Relaxed surfaces of Fe3NiP3 (Pnma)

Miller indices refer to the conventional cell with roughly a = 10.9 Å, b = 3.1 Å, c = 9.3 Å. A slab's termination, or an adsorbate's site, needn't be the most stable one. Unless it was free, the lattice is the bulk crystal's, which may come from another functional.

A (410) slab with H added as an adsorbate (48 Fe, 1 H, 16 Ni and 48 P atoms, net moment 0.8 μB), relaxed in RPBE with the first 56 atoms held:
113
Lattice="9.6589 0 0 0 16.7177 0 0 0 21.478" pbc="T T F"
P 4.05 1.232 5.678
P 0.78 9.591 5.678
P 2.353 5.431 5.809
P 2.476 13.79 5.809
P 9.046 5.557 5.877
P 5.443 13.916 5.877
Fe 3.666 3.452 6.125
Fe 1.163 11.811 6.125
Ni 2.122 7.72 6.169
Fe 9.171 7.723 6.219
Ni 2.707 16.078 6.169
Fe 5.318 16.081 6.219
Fe 8.774 1.709 6.413
Fe 5.715 10.068 6.413
Fe 0.841 3.934 6.493
Fe 3.988 12.293 6.493
Fe 5.969 2.018 6.714
P 5.646 4.362 6.654
Ni 7.038 6.147 6.744
Fe 8.519 10.377 6.714
P 8.843 12.721 6.654
Ni 7.45 14.506 6.744
P 0.699 0.126 6.762
P 7.293 0.119 6.786
Fe 4.226 6.128 6.775
P 4.13 8.485 6.762
P 7.195 8.478 6.786
Fe 0.603 14.486 6.775
P 2.35 3.145 7.933
P 0.823 7.367 7.932
P 2.48 11.504 7.933
P 4.006 15.725 7.932
Fe 3.697 1.259 8.009
P 8.948 3.231 7.967
Fe 1.132 9.618 8.009
P 5.54 11.59 7.967
Ni 2.079 5.521 8.26
Fe 9.131 5.522 8.253
Ni 2.75 13.88 8.26
Fe 5.357 13.881 8.253
Fe 5.682 7.801 8.363
Fe 8.806 16.16 8.363
Fe 0.861 1.58 8.47
Fe 3.969 9.939 8.47
Ni 6.909 3.933 8.573
Ni 7.579 12.291 8.573
Fe 4.248 3.955 8.742
Fe 0.581 12.314 8.742
Fe 8.496 8.209 8.795
Fe 5.993 16.568 8.795
P 5.609 2.125 8.92
P 8.88 10.484 8.92
P 4.089 6.217 8.991
P 0.74 14.576 8.991
P 7.188 6.271 9.05
P 7.301 14.63 9.05
P 2.352 0.843 9.928
P 2.474 9.21 9.932
P 8.913 0.903 9.983
P 5.579 9.265 9.983
P 0.779 4.989 10.057
P 4.058 13.343 10.057
Fe 9.073 3.162 10.237
Fe 1.169 7.266 10.182
Fe 5.428 11.523 10.244
Fe 3.649 15.61 10.193
Ni 2.077 3.18 10.405
Ni 2.755 11.545 10.409
Fe 5.691 5.534 10.509
Fe 8.798 13.906 10.487
Fe 3.985 7.68 10.615
Fe 0.844 16.033 10.616
Fe 4.295 1.595 10.717
Ni 6.902 1.593 10.722
Fe 0.537 9.965 10.723
Ni 7.594 9.965 10.725
P 4.114 3.887 11.013
Fe 8.529 5.856 10.971
P 8.845 8.111 11.045
P 0.721 12.264 11.013
Fe 5.969 14.213 10.978
P 5.633 16.468 11.046
P 7.177 3.97 11.05
P 7.333 12.325 11.075
Ni 2.198 0.949 12.231
Fe 9.048 0.987 12.2
P 2.471 6.994 12.187
P 5.541 6.99 12.216
Ni 2.63 9.326 12.239
Fe 5.453 9.346 12.202
P 2.329 15.321 12.205
P 8.929 15.361 12.19
P 0.813 2.747 12.322
Fe 1.149 5.09 12.266
P 4.03 11.107 12.32
Fe 3.683 13.45 12.264
Fe 5.661 3.175 12.486
Fe 8.881 11.553 12.52
Fe 3.954 5.407 12.569
Fe 0.798 13.746 12.618
Fe 0.496 7.736 12.752
Ni 7.546 7.756 12.805
Fe 4.317 16.098 12.752
Ni 6.931 16.12 12.804
Fe 8.496 3.662 12.855
Fe 5.994 12.038 12.866
P 4.209 1.544 13.096
P 0.61 9.89 13.079
P 7.34 10.055 13.143
P 7.176 1.685 13.171
P 8.887 5.88 13.301
P 5.585 14.251 13.312
H 9.368 12.757 13.556

A (410) slab with OH added as an adsorbate (48 Fe, 1 H, 16 Ni, 1 O and 48 P atoms, net moment 0.6 μB), relaxed in RPBE with the first 56 atoms held:
114
Lattice="9.6589 0 0 0 16.7177 0 0 0 21.478" pbc="T T F"
P 4.05 1.232 5.678
P 0.78 9.591 5.678
P 2.353 5.431 5.809
P 2.476 13.79 5.809
P 9.046 5.557 5.877
P 5.443 13.916 5.877
Fe 3.666 3.452 6.125
Fe 1.163 11.811 6.125
Ni 2.122 7.72 6.169
Fe 9.171 7.723 6.219
Ni 2.707 16.078 6.169
Fe 5.318 16.081 6.219
Fe 8.774 1.709 6.413
Fe 5.715 10.068 6.413
Fe 0.841 3.934 6.493
Fe 3.988 12.293 6.493
Fe 5.969 2.018 6.714
P 5.646 4.362 6.654
Ni 7.038 6.147 6.744
Fe 8.519 10.377 6.714
P 8.843 12.721 6.654
Ni 7.45 14.506 6.744
P 0.699 0.126 6.762
P 7.293 0.119 6.786
Fe 4.226 6.128 6.775
P 4.13 8.485 6.762
P 7.195 8.478 6.786
Fe 0.603 14.486 6.775
P 2.35 3.145 7.933
P 0.823 7.367 7.932
P 2.48 11.504 7.933
P 4.006 15.725 7.932
Fe 3.697 1.259 8.009
P 8.948 3.231 7.967
Fe 1.132 9.618 8.009
P 5.54 11.59 7.967
Ni 2.079 5.521 8.26
Fe 9.131 5.522 8.253
Ni 2.75 13.88 8.26
Fe 5.357 13.881 8.253
Fe 5.682 7.801 8.363
Fe 8.806 16.16 8.363
Fe 0.861 1.58 8.47
Fe 3.969 9.939 8.47
Ni 6.909 3.933 8.573
Ni 7.579 12.291 8.573
Fe 4.248 3.955 8.742
Fe 0.581 12.314 8.742
Fe 8.496 8.209 8.795
Fe 5.993 16.568 8.795
P 5.609 2.125 8.92
P 8.88 10.484 8.92
P 4.089 6.217 8.991
P 0.74 14.576 8.991
P 7.188 6.271 9.05
P 7.301 14.63 9.05
P 2.358 0.857 9.937
P 2.477 9.201 9.928
P 8.901 0.905 9.983
P 5.577 9.264 9.98
P 0.766 4.987 10.054
P 4.05 13.349 10.052
Fe 9.056 3.161 10.246
Fe 1.181 7.255 10.192
Fe 5.415 11.521 10.238
Fe 3.662 15.632 10.177
Ni 2.075 3.193 10.4
Ni 2.753 11.536 10.402
Fe 5.692 5.544 10.483
Fe 8.798 13.892 10.509
Fe 3.982 7.67 10.616
Fe 0.846 16.039 10.611
Fe 4.291 1.629 10.744
Ni 6.886 1.619 10.742
Fe 0.536 9.95 10.719
Ni 7.59 9.952 10.72
P 4.108 3.912 11.02
Fe 8.513 5.849 10.981
P 8.858 8.106 11.045
P 0.715 12.241 11.011
Fe 5.955 14.216 10.968
P 5.646 16.473 11.042
P 7.147 3.965 11.088
P 7.311 12.331 11.053
P 5.582 7.031 12.141
Ni 2.196 0.948 12.246
Fe 9.037 0.976 12.198
P 2.494 6.955 12.203
Ni 2.628 9.297 12.236
Fe 5.45 9.348 12.193
P 2.361 15.333 12.174
P 8.959 15.343 12.218
P 0.799 2.734 12.3
Fe 1.139 5.079 12.261
P 4.015 11.092 12.321
Fe 3.682 13.427 12.26
Fe 8.828 11.53 12.485
Fe 5.621 3.189 12.612
Fe 4.069 5.414 12.648
Fe 0.878 13.753 12.572
Fe 4.341 16.062 12.735
Fe 0.507 7.728 12.758
Ni 7.563 7.752 12.812
Ni 6.948 16.097 12.801
Fe 8.5 3.663 12.861
Fe 5.994 12.007 12.857
P 4.211 1.481 13.094
P 0.62 9.897 13.097
P 7.172 1.664 13.161
P 7.317 10.039 13.169
P 8.899 5.873 13.32
P 5.602 14.221 13.3
O 5.083 4.524 14.016
H 5.843 5.042 14.336

A (410) slab (48 Fe, 16 Ni and 48 P atoms), relaxed in RPBE with the first 56 atoms held:
112
Lattice="9.6589 0 0 0 16.7177 0 0 0 21.478" pbc="T T F"
P 4.05 1.232 5.678
P 0.78 9.591 5.678
P 2.353 5.431 5.809
P 2.476 13.79 5.809
P 9.046 5.557 5.877
P 5.443 13.916 5.877
Fe 3.666 3.452 6.125
Fe 1.163 11.811 6.125
Ni 2.122 7.72 6.169
Fe 9.171 7.723 6.219
Ni 2.707 16.078 6.169
Fe 5.318 16.081 6.219
Fe 8.774 1.709 6.413
Fe 5.715 10.068 6.413
Fe 0.841 3.934 6.493
Fe 3.988 12.293 6.493
Fe 5.969 2.018 6.714
P 5.646 4.362 6.654
Ni 7.038 6.147 6.744
Fe 8.519 10.377 6.714
P 8.843 12.721 6.654
Ni 7.45 14.506 6.744
P 0.699 0.126 6.762
P 7.293 0.119 6.786
Fe 4.226 6.128 6.775
P 4.13 8.485 6.762
P 7.195 8.478 6.786
Fe 0.603 14.486 6.775
P 2.35 3.145 7.933
P 0.823 7.367 7.932
P 2.48 11.504 7.933
P 4.006 15.725 7.932
Fe 3.697 1.259 8.009
P 8.948 3.231 7.967
Fe 1.132 9.618 8.009
P 5.54 11.59 7.967
Ni 2.079 5.521 8.26
Fe 9.131 5.522 8.253
Ni 2.75 13.88 8.26
Fe 5.357 13.881 8.253
Fe 5.682 7.801 8.363
Fe 8.806 16.16 8.363
Fe 0.861 1.58 8.47
Fe 3.969 9.939 8.47
Ni 6.909 3.933 8.573
Ni 7.579 12.291 8.573
Fe 4.248 3.955 8.742
Fe 0.581 12.314 8.742
Fe 8.496 8.209 8.795
Fe 5.993 16.568 8.795
P 5.609 2.125 8.92
P 8.88 10.484 8.92
P 4.089 6.217 8.991
P 0.74 14.576 8.991
P 7.188 6.271 9.05
P 7.301 14.63 9.05
P 2.358 0.847 9.928
P 2.472 9.206 9.928
P 8.917 0.901 9.987
P 5.571 9.259 9.987
P 0.779 4.992 10.059
P 4.05 13.35 10.058
Fe 9.077 3.161 10.236
Fe 1.164 7.268 10.183
Fe 5.412 11.52 10.237
Fe 3.665 15.625 10.184
Ni 2.08 3.186 10.405
Ni 2.75 11.543 10.407
Fe 5.69 5.537 10.509
Fe 8.798 13.897 10.509
Fe 3.977 7.676 10.614
Fe 0.852 16.036 10.614
Fe 4.302 1.596 10.724
Ni 6.908 1.594 10.722
Fe 0.528 9.955 10.725
Ni 7.58 9.955 10.72
P 4.121 3.888 11.011
P 7.18 3.974 11.046
Fe 8.527 5.858 10.97
P 8.837 8.11 11.047
P 0.71 12.246 11.011
P 7.309 12.332 11.046
Fe 5.96 14.217 10.97
P 5.65 16.468 11.046
Ni 2.208 0.974 12.234
Fe 9.058 0.992 12.203
P 2.465 7.001 12.194
P 5.53 6.991 12.215
Ni 2.622 9.332 12.233
Fe 5.432 9.349 12.203
P 2.363 15.361 12.195
P 8.958 15.351 12.216
P 0.816 2.76 12.325
Fe 1.141 5.105 12.265
P 4.015 11.116 12.327
Fe 3.686 13.462 12.266
Fe 5.672 3.184 12.486
Fe 8.818 11.542 12.486
Fe 3.944 5.407 12.568
Fe 0.885 13.767 12.566
Fe 0.49 7.757 12.76
Ni 7.537 7.759 12.809
Fe 4.339 16.115 12.76
Ni 6.952 16.12 12.807
Fe 8.497 3.671 12.852
Fe 5.993 12.028 12.854
P 4.218 1.562 13.099
P 0.614 9.922 13.101
P 7.187 1.691 13.172
P 7.305 10.046 13.169
P 8.88 5.89 13.3
P 5.607 14.248 13.3
